Relaxed surfaces of Cu2TiTa (P4/nmm)

Miller indices refer to the conventional cell with roughly a = 3.2 Å, c = 11.7 Å. A slab's termination, or an adsorbate's site, needn't be the most stable one. Unless it was free, the lattice is the bulk crystal's, which may come from another functional.

A (001) slab (4 Cu, 2 Ta and 2 Ti atoms), relaxed in RPBE:
8
Lattice="3.2226 0 0 0 3.2226 0 0 0 25.4732" pbc="T T F"
Cu 2.417 2.417 7.589
Cu 0.806 0.806 8.734
Ti 2.417 2.417 10.216
Ta 0.806 0.806 11.89
Ta 2.417 2.417 13.583
Ti 0.806 0.806 15.257
Cu 2.417 2.417 16.739
Cu 0.806 0.806 17.884

A (001) slab with H added as an adsorbate (16 Cu, 1 H, 8 Ta and 8 Ti atoms), relaxed in RPBE with the first 16 atoms held:
33
Lattice="6.4451 0 0 0 6.4451 0 0 0 25.4732" pbc="T T F"
Cu 2.417 2.417 6.339
Cu 5.639 2.417 6.339
Cu 2.417 5.639 6.339
Cu 5.639 5.639 6.339
Cu 0.806 0.806 7.484
Cu 4.028 0.806 7.484
Cu 0.806 4.028 7.484
Cu 4.028 4.028 7.484
Ti 2.417 2.417 8.966
Ti 5.639 2.417 8.966
Ti 2.417 5.639 8.966
Ti 5.639 5.639 8.966
Ta 0.806 0.806 10.64
Ta 4.028 0.806 10.64
Ta 0.806 4.028 10.64
Ta 4.028 4.028 10.64
Ta 2.417 2.433 12.337
Ta 5.639 2.412 12.325
Ta 2.417 5.63 12.347
Ta 5.639 5.641 12.331
Ti 0.823 0.813 13.987
Ti 4.011 0.813 13.987
Ti 0.763 4.032 14.027
Ti 4.071 4.032 14.027
Cu 5.639 2.196 15.503
Cu 2.417 2.615 15.481
Cu 5.639 5.805 15.519
Cu 2.417 5.467 15.622
Cu 0.552 3.948 16.633
Cu 4.282 3.948 16.633
Cu 0.999 0.86 16.666
Cu 3.835 0.86 16.666
H 2.417 0.045 17.184

A (001) slab with H added as an adsorbate (16 Cu, 1 H, 8 Ta and 8 Ti atoms), relaxed in RPBE with the first 16 atoms held:
33
Lattice="6.4451 0 0 0 6.4451 0 0 0 25.4732" pbc="T T F"
Cu 2.417 2.417 6.339
Cu 5.639 2.417 6.339
Cu 2.417 5.639 6.339
Cu 5.639 5.639 6.339
Cu 0.806 0.806 7.484
Cu 4.028 0.806 7.484
Cu 0.806 4.028 7.484
Cu 4.028 4.028 7.484
Ti 2.417 2.417 8.966
Ti 5.639 2.417 8.966
Ti 2.417 5.639 8.966
Ti 5.639 5.639 8.966
Ta 0.806 0.806 10.64
Ta 4.028 0.806 10.64
Ta 0.806 4.028 10.64
Ta 4.028 4.028 10.64
Ta 5.639 2.417 12.338
Ta 2.417 5.639 12.338
Ta 5.639 5.639 12.305
Ta 2.417 2.417 12.381
Ti 0.774 0.774 14.021
Ti 4.06 0.774 14.021
Ti 0.774 4.06 14.021
Ti 4.06 4.06 14.021
Cu 2.417 2.417 15.485
Cu 5.639 2.417 15.488
Cu 2.417 5.639 15.488
Cu 5.639 5.639 15.615
Cu 0.858 0.858 16.673
Cu 3.976 0.858 16.673
Cu 0.858 3.976 16.673
Cu 3.976 3.976 16.673
H 2.417 2.417 17.145

A (001) slab (16 Cu, 8 Ta and 8 Ti atoms), relaxed in RPBE with the first 16 atoms held:
32
Lattice="6.4451 0 0 0 6.4451 0 0 0 25.4732" pbc="T T F"
Cu 2.417 2.417 6.339
Cu 5.639 2.417 6.339
Cu 2.417 5.639 6.339
Cu 5.639 5.639 6.339
Cu 0.806 0.806 7.484
Cu 4.028 0.806 7.484
Cu 0.806 4.028 7.484
Cu 4.028 4.028 7.484
Ti 2.417 2.417 8.966
Ti 5.639 2.417 8.966
Ti 2.417 5.639 8.966
Ti 5.639 5.639 8.966
Ta 0.806 0.806 10.64
Ta 4.028 0.806 10.64
Ta 0.806 4.028 10.64
Ta 4.028 4.028 10.64
Ta 2.417 2.407 12.337
Ta 5.639 2.428 12.339
Ta 2.417 5.649 12.337
Ta 5.639 5.628 12.339
Ti 0.775 0.806 14.005
Ti 4.059 0.806 14.005
Ti 0.838 4.028 14.009
Ti 3.996 4.028 14.009
Cu 2.417 2.275 15.502
Cu 5.639 2.557 15.499
Cu 5.639 5.5 15.499
Cu 2.417 5.781 15.502
Cu 0.614 0.806 16.631
Cu 4.22 0.806 16.631
Cu 0.997 4.028 16.632
Cu 3.837 4.028 16.632

A (001) slab with OH added as an adsorbate (16 Cu, 1 H, 1 O, 8 Ta and 8 Ti atoms), relaxed in RPBE with the first 16 atoms held:
34
Lattice="6.4451 0 0 0 6.4451 0 0 0 25.4732" pbc="T T F"
Cu 2.417 2.417 6.339
Cu 5.639 2.417 6.339
Cu 2.417 5.639 6.339
Cu 5.639 5.639 6.339
Cu 0.806 0.806 7.484
Cu 4.028 0.806 7.484
Cu 0.806 4.028 7.484
Cu 4.028 4.028 7.484
Ti 2.417 2.417 8.966
Ti 5.639 2.417 8.966
Ti 2.417 5.639 8.966
Ti 5.639 5.639 8.966
Ta 0.806 0.806 10.64
Ta 4.028 0.806 10.64
Ta 0.806 4.028 10.64
Ta 4.028 4.028 10.64
Ta 2.405 2.417 12.332
Ta 5.649 2.417 12.333
Ta 2.433 5.639 12.338
Ta 5.625 5.639 12.339
Ti 0.807 0.777 14.024
Ti 4.03 0.861 14.027
Ti 4.03 3.973 14.027
Ti 0.807 4.057 14.024
Cu 2.184 2.417 15.539
Cu 5.858 2.417 15.544
Cu 2.589 5.639 15.458
Cu 5.481 5.639 15.482
Cu 4.015 1.035 16.61
Cu 4.015 3.799 16.61
Cu 0.83 0.588 16.763
Cu 0.83 4.246 16.763
O 0.852 5.639 18.198
H 0.02 5.639 18.701

A (001) slab with OH added as an adsorbate (16 Cu, 1 H, 1 O, 8 Ta and 8 Ti atoms), relaxed in RPBE with the first 16 atoms held:
34
Lattice="6.4451 0 0 0 6.4451 0 0 0 25.4732" pbc="T T F"
Cu 2.417 2.417 6.339
Cu 5.639 2.417 6.339
Cu 2.417 5.639 6.339
Cu 5.639 5.639 6.339
Cu 0.806 0.806 7.484
Cu 4.028 0.806 7.484
Cu 0.806 4.028 7.484
Cu 4.028 4.028 7.484
Ti 2.417 2.417 8.966
Ti 5.639 2.417 8.966
Ti 2.417 5.639 8.966
Ti 5.639 5.639 8.966
Ta 0.806 0.806 10.64
Ta 4.028 0.806 10.64
Ta 0.806 4.028 10.64
Ta 4.028 4.028 10.64
Ta 2.417 2.417 12.348
Ta 5.639 2.417 12.34
Ta 2.417 5.639 12.34
Ta 5.639 5.639 12.316
Ti 0.763 0.763 14.033
Ti 4.071 0.763 14.033
Ti 0.763 4.071 14.033
Ti 4.071 4.071 14.033
Cu 2.417 2.417 15.216
Cu 5.639 2.417 15.51
Cu 2.417 5.639 15.51
Cu 5.639 5.639 15.677
Cu 0.989 0.989 16.708
Cu 3.844 0.989 16.708
Cu 0.989 3.844 16.708
Cu 3.844 3.844 16.708
O 2.417 2.417 17.992
H 2.417 2.417 18.97
